Relaxed point defects in Zn2P2O7 (C2/c)

Each is one defect in a periodic cell, named by the atoms that it adds and removes. Nearby atoms may have rearranged, and its site needn't be the most stable one. Unless it was free, the lattice is the bulk crystal's, which may come from another functional.

O in place of one Zn atom (O85P24Zn23, charge -1, atomic moments summing to 0.8 μB), loosely relaxed in r2SCAN:
132
Lattice="9.8245 4.1315 0.0301 -1.5796 8.2629 8.9935 -1.5796 -8.2629 8.9935" pbc="T T T"
O 8.885 4.105 0.924
O 4.449 1.198 1.047
Zn 2.979 2.648 1.485
P 7.547 4.211 1.664
O 1.569 1.234 1.896
O 7.122 2.944 2.329
O 7.559 5.398 2.613
Zn 5.751 1.577 2.656
P 1.547 0.052 2.865
O 4.283 2.835 3.181
O 4.73 5.297 3.405
O 0.183 -0.065 3.555
O 0.191 2.997 3.612
O 4.995 0.057 3.817
O 2.527 0.46 4.04
P 4.427 3.994 4.17
Zn 8.859 5.668 4.225
O 0.888 -2.849 4.286
Zn -0.588 -1.555 4.757
P 3.868 0.172 4.847
O 7.406 6.977 4.787
O 5.766 3.606 4.943
O 3.305 4.143 5.12
O 7.956 1.141 5.155
O 8.104 4.162 5.412
O 3.661 -1.191 5.544
P 7.537 -0.163 5.766
O 4.035 1.306 5.786
P 7.518 8.106 5.81
Zn 2.232 -2.636 5.902
O 0.792 1.735 5.897
Zn 2.171 5.466 6.006
P 6.739 4.05 6.109
O 0.782 -1.193 6.357
O 6.283 -0.049 6.622
O 6.212 8.204 6.602
O -1.148 -4.84 6.727
O 6.309 -2.938 6.797
O 6.298 5.316 6.762
O 1.234 -4.149 6.904
O 8.586 7.585 6.868
O 1.417 1.192 6.96
O 1.136 4.174 7.017
Zn 4.986 -1.54 7.1
O 6.744 2.866 7.068
Zn 4.938 6.675 7.105
Zn 5.17 1.567 7.423
P 0.724 -0.206 7.478
P -0.05 -4.256 7.734
O 3.515 -2.802 7.699
O 3.494 5.431 7.713
P -0.091 4.012 7.833
O -0.614 0.044 8.094
O 3.978 2.944 8.153
O -0.484 -2.923 8.276
O 4.209 -0.102 8.35
O 4.213 8.173 8.355
O -0.562 5.258 8.537
O 1.736 7.791 8.542
O 1.749 -0.57 8.574
P 3.641 -3.961 8.674
Zn 7.926 2.57 8.665
P 3.644 4.279 8.699
Zn 8.031 10.88 8.697
O 0.098 -5.359 8.776
O 0.053 2.821 8.803
O 6.522 1.282 9.192
P 3.057 8.117 9.343
O 6.549 9.585 9.265
Zn -1.337 -6.683 9.358
P 3.104 -0.187 9.371
Zn -1.391 1.593 9.421
O 4.949 -3.639 9.495
O 2.47 -4.031 9.639
O 4.89 4.791 9.581
O 7.166 -1.122 9.657
O 2.451 4.223 9.665
O 7.126 7.152 9.687
O 7.265 4.119 9.886
O 2.836 1.129 10.079
P 6.739 0.195 10.232
O 3.25 -1.35 10.32
O 3.184 6.964 10.318
P 6.718 8.463 10.282
Zn 1.393 2.633 10.417
P 5.928 4.251 10.64
Zn 1.765 -2.585 10.95
O -0.049 1.248 10.918
Zn 1.712 5.681 10.856
O -1.938 -3.307 11.132
O 5.496 0.07 11.124
O 5.456 8.343 11.133
O 0.447 -1.182 11.24
O 0.386 7.046 11.195
O 5.497 2.971 11.271
O -1.976 4.868 11.261
O 0.428 -4.047 11.375
O 0.424 4.174 11.418
Zn 4.201 1.563 11.61
O 5.988 5.401 11.645
P -0.03 0.07 11.892
Zn 4.561 -1.493 12.104
Zn 4.511 6.761 12.056
P -0.876 -3.94 12.171
O 2.711 2.797 12.191
P -0.849 4.294 12.247
O 3.053 5.29 12.443
O -1.377 -0.063 12.603
O -1.275 2.988 12.844
O 3.442 0.097 12.863
O 0.972 0.541 13.035
P 2.853 3.958 13.156
Zn 7.261 5.666 13.194
O -0.739 -2.882 13.255
O 5.807 6.971 13.745
P 2.28 0.17 13.849
Zn -2.115 -1.572 13.877
O 4.163 3.625 13.973
O 1.69 4.029 14.139
O 6.351 1.154 14.203
O 6.517 4.165 14.422
O 2.052 -1.159 14.547
O 2.414 1.34 14.813
P 5.168 4.059 15.138
O -0.835 -1.266 15.428
Zn 0.921 2.579 15.398
O -0.407 1.197 15.693
O 5.156 2.879 16.104
P -0.845 -0.065 16.364
Zn 3.713 1.495 16.56
O 2.262 2.971 16.946
O -2.192 0.075 17.08

O in place of one Zn atom (O85P24Zn23, charge -3, atomic moments summing to 0.9 μB), loosely relaxed in r2SCAN:
132
Lattice="9.8245 4.1315 0.0301 -1.5796 8.2629 8.9935 -1.5796 -8.2629 8.9935" pbc="T T T"
O 8.904 4.095 0.924
O 4.466 1.18 1.036
Zn 2.968 2.681 1.488
P 7.571 4.213 1.682
O 1.607 1.226 1.883
O 7.12 2.937 2.316
O 7.62 5.388 2.633
Zn 5.748 1.576 2.656
P 1.562 0.038 2.851
O 4.219 2.802 3.137
O 4.746 5.254 3.428
O 0.185 -0.086 3.487
O 0.209 3.046 3.474
O 4.993 0.06 3.82
O 2.524 0.444 4.041
P 4.352 3.959 4.14
O 0.907 -2.848 4.269
Zn 8.998 5.71 4.345
Zn -0.579 -1.554 4.764
O 7.465 7.009 4.799
P 3.859 0.162 4.857
O 5.601 3.461 4.974
O 3.19 4.129 5.041
O 7.974 1.099 5.145
O 7.942 4.053 5.235
O 3.675 -1.204 5.545
P 7.541 -0.191 5.765
O 4.036 1.289 5.799
P 7.508 8.148 5.811
Zn 2.135 -2.486 6.048
O 0.174 1.41 5.986
P 6.654 3.972 6.035
Zn 2.147 5.494 5.961
O 0.686 -1.076 6.281
O 6.301 -0.066 6.632
O 6.228 5.273 6.639
O 6.172 8.203 6.563
O -1.129 -4.901 6.698
O 6.333 -2.92 6.844
O 1.231 -4.129 6.911
O 8.521 7.72 6.939
P 0.463 0.309 6.966
O 1.118 4.188 6.962
Zn 4.983 -1.523 7.144
O 6.691 2.843 7.053
Zn 4.924 6.657 7.055
Zn 5.119 1.503 7.494
P -0.063 -4.277 7.723
O 3.564 -2.85 7.678
O 1.751 0.778 7.666
O 3.476 5.429 7.692
P -0.075 4.064 7.831
O -0.698 0.117 8
O 3.98 2.955 8.135
O -0.554 -2.974 8.249
O 4.238 -0.157 8.417
O 4.228 8.145 8.351
O -0.462 5.344 8.545
O 1.75 7.775 8.524
Zn 7.998 2.631 8.561
P 3.678 -3.975 8.681
P 3.648 4.283 8.681
Zn 8.047 10.883 8.705
O 0.11 -5.373 8.772
O 0.052 2.891 8.81
O 1.806 -0.951 8.887
O 6.525 1.331 9.172
O 6.589 9.539 9.242
Zn -1.346 1.537 9.296
P 3.067 8.1 9.335
Zn -1.344 -6.661 9.411
P 3.081 -0.301 9.421
O 4.98 -3.638 9.503
O 4.905 4.812 9.54
O 2.503 -4.033 9.638
O 7.195 -1.063 9.654
O 2.466 4.209 9.66
O 7.15 7.106 9.691
O 7.261 4.107 9.894
O 2.858 1.055 10.143
P 6.775 0.265 10.223
Zn 1.439 2.538 10.298
O 3.188 6.947 10.309
P 6.746 8.423 10.274
O 3.484 -1.36 10.48
P 5.924 4.256 10.622
Zn 1.844 -2.475 10.843
O -0.052 1.231 10.894
Zn 1.712 5.641 10.854
O -1.865 -3.205 11.059
O 5.472 8.331 11.117
O 5.603 0.14 11.195
O -1.953 4.837 11.247
O 0.428 7.043 11.175
O 0.479 -3.949 11.345
O 5.444 2.996 11.256
O 0.503 -1.18 11.42
O 0.443 4.134 11.413
Zn 4.187 1.537 11.586
O 5.976 5.406 11.631
P -0.015 0.111 11.927
P -0.844 -3.875 12.109
Zn 4.642 -1.491 12.125
Zn 4.501 6.759 12.053
O 2.723 2.802 12.225
P -0.82 4.282 12.251
O 3.056 5.294 12.435
O -1.374 -0.017 12.628
O 3.444 0.108 12.901
O -1.261 2.987 12.866
O 0.97 0.655 13.063
O -0.773 -2.865 13.249
P 2.838 3.974 13.173
Zn 7.256 5.682 13.169
O 5.785 6.947 13.739
Zn -2.141 -1.546 13.852
P 2.27 0.212 13.86
O 4.147 3.666 14.016
O 1.673 4.078 14.146
O 6.306 1.205 14.197
O 6.508 4.185 14.429
O 2.001 -1.122 14.544
O 2.425 1.363 14.844
P 5.168 4.08 15.164
O -0.85 -1.226 15.405
Zn 0.942 2.633 15.38
O -0.369 1.222 15.716
O 5.164 2.892 16.125
P -0.836 -0.041 16.363
Zn 3.719 1.487 16.567
O 2.287 2.944 16.972
O -2.178 0.105 17.087

O in place of one P atom (O85P23Zn24, charge +1), loosely relaxed in r2SCAN:
132
Lattice="9.8245 4.1315 0.0301 -1.5796 8.2629 8.9935 -1.5796 -8.2629 8.9935" pbc="T T T"
O 8.864 4.122 0.946
O 4.445 1.163 1.054
Zn 2.964 2.609 1.446
P 7.499 4.21 1.639
O 1.543 1.242 1.934
O 7.071 2.928 2.262
Zn 5.755 1.556 2.634
O 7.466 5.381 2.611
P 1.52 0.051 2.89
O 4.25 2.783 3.243
O 4.513 5.296 3.509
O 0.165 -0.046 3.595
O 5.007 0.049 3.827
O 0.269 2.991 3.83
O 2.53 0.461 4.061
Zn 8.782 5.684 4.143
P 4.349 3.951 4.203
O 0.875 -2.843 4.335
O 7.297 6.981 4.69
P 3.868 0.111 4.83
Zn -0.581 -1.537 4.857
O 5.646 3.661 5.043
O 7.938 1.15 5.186
O 3.149 3.988 5.185
O 8.037 4.191 5.395
O 3.669 -1.213 5.555
P 7.456 8.188 5.602
P 7.539 -0.172 5.768
O 4.046 1.271 5.796
Zn 2.246 5.723 5.815
Zn 2.163 -2.617 5.98
P 6.715 4.086 6.157
O 0.767 -1.146 6.378
Zn 2.604 2.466 6.368
O -1.024 3.555 6.447
O -0.035 4.491 6.523
O 6.263 -0.081 6.606
O 6.31 8.226 6.602
O -1.168 -4.858 6.742
O 6.314 -2.955 6.841
O 1.17 1.314 6.796
O 6.307 5.358 6.823
O 1.222 -4.189 6.928
Zn 4.976 -1.572 7.145
O 6.722 2.899 7.114
Zn 4.976 6.7 7.169
P 0.741 0.001 7.381
Zn 5.341 1.48 7.573
O 3.372 5.408 7.646
O 3.469 -2.808 7.71
P -0.062 -4.295 7.751
O 3.779 2.948 7.944
O -0.614 0.093 8.083
O -0.03 5.069 8.223
O -0.469 -2.974 8.332
O 4.212 -0.084 8.363
O 4.261 8.165 8.372
O 1.737 -0.467 8.534
O 1.788 7.731 8.532
P 3.621 -3.977 8.666
Zn 8.044 2.595 8.666
P 3.588 4.289 8.662
Zn 7.971 10.932 8.709
O 0.084 -5.419 8.778
O 0.149 2.904 8.898
O -0.629 4.087 8.853
O 6.601 1.278 9.221
O 6.743 9.498 9.228
P 3.053 -0.152 9.35
Zn -1.343 -6.699 9.382
Zn -1.323 1.541 9.375
O 4.941 4.665 9.392
P 3.087 8.087 9.353
O 4.938 -3.619 9.46
O 2.475 -4.068 9.667
O 7.155 -1.151 9.678
O 2.489 4.216 9.703
O 7.128 7.039 9.772
O 7.285 4.086 9.896
O 2.856 1.171 10.079
O 3.176 -1.334 10.305
P 6.734 0.165 10.257
O 3.228 6.926 10.316
P 6.78 8.395 10.302
Zn 1.415 2.634 10.557
P 5.925 4.211 10.585
Zn 1.682 -2.597 10.86
O -0.039 1.237 10.951
Zn 1.747 5.688 10.952
O 5.457 0.054 11.085
O 5.467 8.357 11.079
O -1.971 -3.394 11.227
O 0.368 -1.219 11.207
O 5.448 2.944 11.198
O 0.376 7.051 11.215
O -1.956 4.809 11.308
O 0.413 -4.105 11.395
O 0.449 4.195 11.486
Zn 4.191 1.558 11.637
O 5.921 5.362 11.588
P -0.07 0.035 11.885
Zn 4.448 -1.508 12.005
Zn 4.543 6.757 12.055
P -0.865 -3.975 12.221
O 2.7 2.795 12.245
P -0.83 4.28 12.318
O 3.058 5.294 12.481
O -1.42 -0.08 12.595
O 3.415 0.089 12.849
O -1.223 2.964 12.92
O 0.93 0.438 13.069
O -0.688 -2.848 13.25
P 2.844 3.967 13.202
Zn 7.253 5.665 13.16
O 5.818 6.975 13.727
Zn -2.168 -1.58 13.846
P 2.27 0.166 13.843
O 6.184 1.223 13.915
O 4.166 3.631 14
O 1.689 4.048 14.188
O 6.528 4.176 14.447
O 2.112 -1.169 14.579
O 2.401 1.322 14.816
P 5.175 4.06 15.15
O -0.813 -1.303 15.426
Zn 0.902 2.571 15.388
O -0.413 1.166 15.737
O 5.179 2.855 16.103
P -0.818 -0.111 16.387
Zn 3.723 1.5 16.546
O 2.262 2.952 16.949
O -2.16 -0.036 17.133

O in place of one P atom (O85P23Zn24, charge -1), loosely relaxed in r2SCAN:
132
Lattice="9.8245 4.1315 0.0301 -1.5796 8.2629 8.9935 -1.5796 -8.2629 8.9935" pbc="T T T"
O 4.444 1.185 1.046
O 8.896 4.03 0.96
Zn 2.948 2.625 1.472
P 7.532 4.133 1.638
O 1.547 1.223 1.913
O 7.096 2.871 2.314
Zn 5.743 1.532 2.623
O 7.462 5.335 2.567
P 1.516 0.096 2.947
O 4.227 2.792 3.246
O 4.486 5.29 3.489
O 0.154 0.007 3.64
O 0.253 2.937 3.712
O 4.978 0.08 3.844
O 2.511 0.584 4.106
P 4.314 3.962 4.212
Zn 8.705 5.747 4.178
O 0.844 -2.879 4.313
O 7.17 6.999 4.558
Zn -0.587 -1.53 4.826
P 3.842 0.175 4.857
O 5.626 3.674 5.043
O 7.919 1.16 5.17
O 3.132 4.009 5.197
O 8.022 4.197 5.379
P 7.408 8.21 5.512
O 3.624 -1.154 5.575
P 7.525 -0.163 5.757
O 4.035 1.324 5.834
Zn 2.166 -2.625 5.929
Zn 2.043 5.641 5.996
P 6.703 4.093 6.147
O 8.713 8.069 6.183
O 0.712 -1.229 6.389
Zn 2.553 2.534 6.497
O 6.176 8.259 6.466
O 6.25 -0.072 6.598
O -1.176 -4.822 6.744
O 1.215 1.205 6.757
O 6.309 5.362 6.822
O 1.219 -4.174 6.931
O 6.378 -2.939 6.928
Zn 4.981 -1.577 7.139
O 6.74 2.904 7.102
Zn 4.964 6.738 7.07
O 1.325 4.08 7.281
P 0.757 -0.069 7.379
Zn 5.317 1.489 7.57
O 3.514 -2.852 7.688
O 3.493 5.444 7.717
P -0.062 -4.285 7.758
O 3.902 2.965 7.974
O -0.589 0.09 8.095
O 0.189 3.964 8.054
O -0.465 -2.969 8.357
O 4.217 -0.109 8.362
O 1.783 7.893 8.384
O 4.263 8.176 8.375
O 1.76 -0.572 8.501
P 3.628 -4.028 8.644
Zn 8.042 2.602 8.666
P 3.684 4.296 8.699
Zn 8.194 10.747 8.746
O 0.077 -5.411 8.781
O 0.313 2.899 8.89
O 0.028 5.628 8.974
O 6.603 1.274 9.187
O 6.674 9.499 9.242
P 3.053 -0.168 9.349
Zn -1.299 1.574 9.328
P 3.05 8.12 9.299
Zn -1.376 -6.733 9.365
O 4.96 -3.747 9.44
O 5.026 4.665 9.44
O 2.476 -4.081 9.644
O 7.141 -1.157 9.653
O 7.211 7.079 9.657
O 2.596 4.182 9.751
O 7.351 4.09 9.908
O 2.816 1.14 10.041
P 6.707 0.159 10.226
O 3.072 6.932 10.243
O 3.177 -1.371 10.285
P 6.77 8.374 10.27
Zn 1.37 5.698 10.389
P 6.001 4.221 10.622
Zn 1.591 2.59 10.682
Zn 1.66 -2.577 10.851
O -0.05 1.264 10.908
O 5.421 0.057 11.031
O 5.461 8.259 11.058
O 0.323 -1.204 11.164
O 7.82 0.739 11.231
O 5.548 2.958 11.259
O -1.965 4.766 11.291
O 0.39 -4.06 11.405
O 0.422 7.065 11.409
O 0.461 4.135 11.478
O 5.98 5.409 11.579
P -0.129 0.049 11.84
Zn 4.41 -1.541 11.954
Zn 4.438 6.713 11.998
Zn 4.498 1.55 12.122
P -0.909 -3.984 12.21
O 2.839 2.784 12.303
P -0.825 4.242 12.294
O -1.485 -0.09 12.53
O 3.153 5.301 12.561
O 3.277 0.026 12.807
O -1.225 2.934 12.913
O 0.835 0.45 13.042
P 2.876 3.995 13.237
Zn 7.24 5.664 13.181
O -0.81 -2.895 13.286
O 5.838 1.284 13.655
O 5.804 6.979 13.73
Zn -2.329 -1.653 13.783
P 2.162 0.119 13.828
O 1.634 4.048 14.127
O 4.077 3.604 14.204
O 6.478 4.167 14.414
O 1.954 -1.205 14.568
O 2.308 1.282 14.789
P 5.192 4.054 15.238
Zn 0.859 2.564 15.32
O -0.967 -1.264 15.382
O -0.545 1.216 15.553
O 5.27 2.851 16.181
P -0.911 -0.032 16.291
Zn 3.772 1.489 16.534
O 2.229 2.907 16.904
O -2.208 0.09 17.089

O in place of one P atom (O85P23Zn24, charge -3), loosely relaxed in r2SCAN:
132
Lattice="9.8245 4.1315 0.0301 -1.5796 8.2629 8.9935 -1.5796 -8.2629 8.9935" pbc="T T T"
O 8.923 4.031 1.03
O 4.59 1.273 1.065
Zn 3.022 2.559 1.441
O 1.769 1.018 1.51
O 1.891 -0.226 2.217
P 8.204 3.986 2.391
O 7.261 2.835 2.546
Zn 5.817 1.589 2.715
O 7.614 5.37 2.743
O 4.391 2.893 3.228
O -0.504 -0.252 3.448
O 4.934 0.156 3.882
O 0.396 2.946 4.001
P 4.454 4.052 4.19
O 0.91 -2.833 4.273
O 2.484 0.866 4.332
Zn 8.846 5.704 4.386
Zn -0.627 -1.573 4.847
O 7.316 6.999 4.775
P 3.77 0.322 4.907
O 5.761 3.856 5.056
O 3.255 4.056 5.131
O 7.907 1.158 5.266
O 3.605 -1.07 5.582
O 3.695 7.076 5.577
Zn 2.21 2.368 5.697
O 8.098 4.313 5.693
P 7.488 -0.175 5.816
P 7.51 8.114 5.791
Zn 2.181 -2.577 5.954
O 4.135 1.402 5.956
Zn 2.207 5.579 6.047
P 6.72 4.16 6.299
O 0.646 -1.261 6.412
O 6.262 8.297 6.643
O 6.264 -2.91 6.701
O 6.245 -0.096 6.684
O 0.966 1.216 6.717
O 1.151 -4.186 6.844
O 8.618 -0.768 6.769
O 1.224 3.933 6.82
O 8.625 7.47 6.767
O 6.257 5.375 7.037
Zn 4.889 -1.595 7.136
O 6.684 2.911 7.172
Zn 4.963 6.792 7.17
P 0.65 -0.079 7.371
O 3.353 -2.799 7.618
Zn 5.24 1.519 7.597
P -0.078 -4.329 7.733
P -0.032 3.89 7.689
O 3.45 5.472 7.72
O 3.94 2.991 8.109
O -0.634 -0.013 8.207
O -0.421 5.232 8.213
O -0.515 -3.023 8.334
O 4.232 -0.106 8.427
O 1.844 8.034 8.396
O 4.309 8.228 8.397
O 1.753 -0.463 8.453
O 0.069 -5.452 8.741
P 3.633 -3.914 8.68
Zn 8.009 2.552 8.699
P 3.616 4.314 8.703
O 0.076 2.816 8.774
Zn -1.468 6.696 9.054
P 3.021 -0.157 9.334
O 6.619 1.263 9.312
P 3.097 8.208 9.33
O 6.685 9.557 9.29
Zn -1.371 -6.803 9.376
Zn -1.38 1.531 9.365
O 2.33 -4.055 9.549
O 4.824 -3.564 9.468
O 2.404 4.238 9.634
O 4.84 4.815 9.597
O 7.198 -1.176 9.705
O 7.167 7.105 9.713
O 7.206 4.116 9.929
O 2.807 1.176 10.049
O 3.086 -1.302 10.321
P 6.744 0.11 10.301
O 0.151 6.888 10.299
O 3.119 7.024 10.275
P 6.743 8.418 10.3
Zn 1.372 2.631 10.434
P 5.874 4.258 10.669
Zn 1.658 -2.653 10.798
Zn 1.626 5.73 10.76
O -0.064 1.215 10.912
O 0.289 -1.263 11.117
O 5.44 0.007 11.095
O 5.449 8.293 11.098
O 5.412 2.964 11.253
O 7.833 8.944 11.345
O 0.398 -4.17 11.423
O 7.814 0.624 11.39
O 0.404 4.156 11.414
Zn 4.153 1.531 11.611
O 5.913 5.395 11.686
P -0.083 -0.004 11.835
Zn 4.53 -1.634 11.903
Zn 4.41 6.818 12.117
O 2.669 2.81 12.165
P -0.832 -4.014 12.308
P -0.842 4.278 12.286
O 2.991 -2.882 12.445
O 2.981 5.316 12.377
O -1.419 -0.091 12.575
O 3.449 0.073 12.84
O -1.253 2.971 12.898
O 0.966 0.35 12.969
P 2.813 3.985 13.121
Zn 7.238 5.684 13.214
O -0.658 -2.864 13.292
O 5.77 7.021 13.724
P 2.286 0.133 13.819
Zn -2.111 -1.549 13.904
O 4.143 3.653 13.902
O 1.663 4.06 14.107
O 6.431 1.128 14.18
O 6.49 4.172 14.381
O 2.352 1.317 14.752
P 5.137 4.06 15.112
O -0.75 -1.24 15.388
Zn 0.91 2.601 15.388
O -0.51 1.243 15.497
O 5.152 2.899 16.069
P -0.849 0.01 16.277
Zn 3.758 1.657 16.703
O 2.186 2.989 16.889
O -2.202 0.053 16.96

O in place of one P atom (O85P23Zn24, charge -5), loosely relaxed in r2SCAN:
132
Lattice="9.8245 4.1315 0.0301 -1.5796 8.2629 8.9935 -1.5796 -8.2629 8.9935" pbc="T T T"
O 8.921 4.025 0.936
O 4.709 1.339 1.157
Zn 3.064 2.633 1.511
O 1.75 1.339 1.688
P 7.647 4.01 1.769
O 7.368 5.324 2.394
O 7.567 2.838 2.763
Zn 5.926 1.584 2.921
O 4.461 2.903 3.299
Zn 1.057 1.164 3.421
O 0.582 -0.716 3.475
O 4.565 5.39 3.541
O 1.949 -1.274 3.713
O 0.331 2.983 3.821
O 4.807 0.13 3.886
P 4.455 4.066 4.271
O 0.347 -3.163 4.45
Zn 8.883 2.605 4.492
O 2.53 1.09 4.705
O 7.029 6.715 4.742
O 7.469 1.192 4.98
P 3.834 0.367 5.057
O 5.727 3.844 5.147
O 3.245 4.073 5.197
Zn 1.98 -2.318 5.473
O 8.131 4.126 5.521
P 7.397 7.842 5.642
P 7.447 -0.133 5.711
O 3.645 -0.993 5.78
O 4.418 1.414 6.015
Zn 2.155 5.67 6.042
Zn 2.595 2.51 6.34
P 6.834 4.099 6.268
O -1.011 -4.519 6.442
O 0.747 -1.015 6.394
O 8.658 7.245 6.473
O 6.355 -2.934 6.714
O 6.27 8.112 6.666
O 6.384 -0.173 6.8
O 1.334 -3.856 6.903
O 1.152 4.038 6.862
O 6.441 5.318 7.059
Zn 4.997 -1.575 7.17
O 6.756 2.878 7.195
Zn 4.998 6.656 7.217
O 1.367 1.32 7.272
O -0.964 5.328 7.35
P -0.258 3.994 7.448
P 0.796 -0.034 7.521
P 0 -4.072 7.618
Zn 5.373 1.487 7.719
O 3.415 5.482 7.706
O 3.895 3.024 7.962
O 3.953 -2.882 8.151
O -0.566 0.101 8.232
O -0.489 -2.817 8.277
O 4.259 8.158 8.423
O 1.808 8.394 8.441
O 4.219 -0.09 8.456
O 0.085 -5.243 8.555
O 1.769 -0.703 8.63
Zn 8.031 2.67 8.742
P 3.552 4.311 8.689
P 3.694 -4.179 8.827
O -0.268 3.21 8.756
Zn -1.457 6.619 9.026
O 6.647 1.294 9.303
Zn -1.433 1.633 9.276
O 6.578 9.52 9.273
Zn -1.194 -6.669 9.386
P 3.05 -0.199 9.417
O 0.255 6.154 9.438
P 3.063 8.292 9.382
O 4.849 4.788 9.49
O 6.886 7.008 9.597
O 2.455 -4.07 9.725
O 7.233 -1.13 9.742
O 2.435 4.153 9.658
O 4.889 -4.619 9.756
O 7.195 4.149 9.931
O 2.776 1.136 10.092
P 6.621 8.344 10.233
P 6.782 0.166 10.33
O 2.952 7.098 10.302
O 3.235 -1.329 10.42
Zn 1.233 2.862 10.466
P 5.831 4.246 10.616
O -0.043 1.317 10.818
Zn 1.717 -2.535 10.93
Zn 1.075 6.306 11.034
O 5.488 0.077 11.127
O 5.342 2.94 11.137
O 5.38 8.278 11.131
O 0.392 -1.123 11.153
O 7.798 8.747 11.206
O -1.939 -3.367 11.293
O 0.46 -3.969 11.513
Zn 4.08 1.564 11.628
O 0.325 4.183 11.686
O 5.801 5.348 11.667
P -0.092 0.134 11.813
Zn 4.568 -1.549 12.021
Zn 4.305 6.787 12.037
O 2.599 2.885 12.197
P -0.838 -3.925 12.317
P -1.044 4.105 12.322
O 2.922 5.409 12.417
O -1.422 -0.032 12.486
O -1.401 2.719 12.746
O 3.387 0.146 12.852
O 0.929 0.538 12.986
P 2.751 4.082 13.118
Zn 7.126 5.486 13.222
O -0.783 -2.845 13.399
O 5.729 6.961 13.73
P 2.226 0.202 13.83
O 6.199 0.853 13.91
O 4.099 3.722 13.877
O 1.649 4.208 14.169
O 6.458 3.966 14.4
Zn -2.333 -1.929 14.487
O 2.049 -1.127 14.56
O 2.35 1.362 14.8
P 5.085 4.007 15.106
Zn 0.835 2.743 15.321
O -0.537 1.377 15.417
O -0.72 -1.097 15.453
O 4.973 2.845 16.049
P -0.86 0.184 16.286
Zn 3.707 1.45 16.55
O -2.231 0.268 16.919
O 2.06 2.883 16.885

O in place of one P atom (O85P23Zn24, charge +2, atomic moments summing to 0.9 μB), loosely relaxed in r2SCAN:
132
Lattice="9.8245 4.1315 0.0301 -1.5796 8.2629 8.9935 -1.5796 -8.2629 8.9935" pbc="T T T"
O 4.444 1.144 1.047
O 8.852 4.175 0.963
Zn 2.968 2.601 1.456
P 7.477 4.218 1.643
O 1.549 1.23 1.93
O 7.074 2.912 2.235
Zn 5.758 1.544 2.615
O 7.428 5.37 2.63
P 1.518 0.034 2.881
O 4.251 2.779 3.235
O 4.484 5.298 3.5
O 0.164 -0.056 3.589
O 5.018 0.035 3.796
O 0.256 2.974 3.841
O 2.536 0.43 4.055
Zn 8.764 5.676 4.129
P 4.347 3.95 4.191
O 0.898 -2.837 4.356
O 7.228 6.963 4.651
P 3.885 0.087 4.808
Zn -0.577 -1.519 4.867
O 5.647 3.674 5.034
O 7.955 1.157 5.188
O 3.147 3.986 5.177
O 8.035 4.207 5.407
O 3.695 -1.233 5.542
P 7.436 8.128 5.602
P 7.545 -0.164 5.769
O 4.067 1.249 5.772
Zn 2.268 5.745 5.773
Zn 2.164 -2.591 6.008
P 6.708 4.089 6.158
Zn 2.642 2.438 6.307
O 0.768 -1.076 6.395
O 8.671 7.435 6.474
O 6.269 -0.073 6.608
O 6.266 8.23 6.569
O -1.164 -4.853 6.746
O -0.05 4.242 6.777
O 6.288 5.349 6.845
O 1.227 -4.177 6.923
O 6.359 -2.928 6.868
O 1.176 1.39 6.885
O 6.723 2.895 7.108
Zn 4.987 -1.574 7.157
Zn 4.963 6.701 7.157
P 0.742 0.052 7.413
Zn 5.343 1.47 7.578
P -0.056 -4.29 7.748
O 3.463 -2.799 7.715
O -0.437 5.107 7.654
O 3.358 5.382 7.658
O 3.778 2.917 7.93
O -0.625 0.15 8.109
O -0.457 -2.963 8.328
O 4.203 -0.09 8.367
O 4.263 8.165 8.357
O 1.791 7.714 8.502
O 1.717 -0.438 8.57
Zn 8.04 2.567 8.645
P 3.606 -3.972 8.668
P 3.563 4.246 8.656
Zn 7.875 11.048 8.716
O 0.097 -5.408 8.78
O 0.164 3.098 8.812
O 6.588 1.283 9.241
O -0.255 4.208 9.155
O 6.797 9.516 9.224
P 3.085 8.075 9.333
Zn -1.321 -6.672 9.378
P 3.055 -0.153 9.363
Zn -1.443 1.437 9.408
O 4.888 4.605 9.442
O 4.924 -3.613 9.462
O 2.457 -4.064 9.666
O 7.163 -1.146 9.684
O 2.424 4.152 9.669
O 7.268 7.096 9.707
O 7.244 4.024 9.893
O 2.886 1.171 10.107
O 3.157 -1.339 10.313
P 6.733 0.163 10.268
O 3.231 6.905 10.288
P 6.839 8.415 10.292
P 5.904 4.186 10.616
Zn 1.528 2.563 10.739
Zn 1.641 -2.603 10.848
O -0.038 1.272 10.885
Zn 1.755 5.688 10.956
O 5.515 8.328 11.036
O 5.456 0.036 11.094
O 0.354 -1.194 11.185
O 0.364 7.031 11.199
O 7.842 0.74 11.28
O 5.473 2.945 11.308
O -1.915 4.81 11.323
O 0.398 -4.11 11.414
O 0.482 4.155 11.529
O 5.951 5.389 11.555
Zn 4.242 1.532 11.671
P -0.068 0.068 11.85
Zn 4.408 -1.526 11.999
Zn 4.559 6.761 12.025
P -0.88 -3.989 12.238
O 2.752 2.785 12.298
P -0.808 4.277 12.355
O 3.07 5.293 12.454
O -1.419 -0.037 12.555
O 3.414 0.101 12.851
O 0.94 0.491 13.015
O -1.208 2.962 12.95
P 2.861 3.993 13.222
Zn 7.251 5.685 13.176
O -0.712 -2.875 13.29
O 5.82 6.986 13.723
Zn -2.163 -1.539 13.788
P 2.261 0.19 13.83
O 6.287 1.164 14
O 4.188 3.685 14.004
O 1.704 4.069 14.198
O 6.546 4.185 14.448
O 2.085 -1.144 14.564
O 2.385 1.344 14.803
P 5.192 4.089 15.157
O -0.807 -1.285 15.375
Zn 0.896 2.58 15.396
O -0.422 1.171 15.729
O 5.159 2.868 16.089
P -0.82 -0.113 16.365
Zn 3.708 1.51 16.515
O 2.252 2.956 16.954
O -2.159 -0.049 17.121
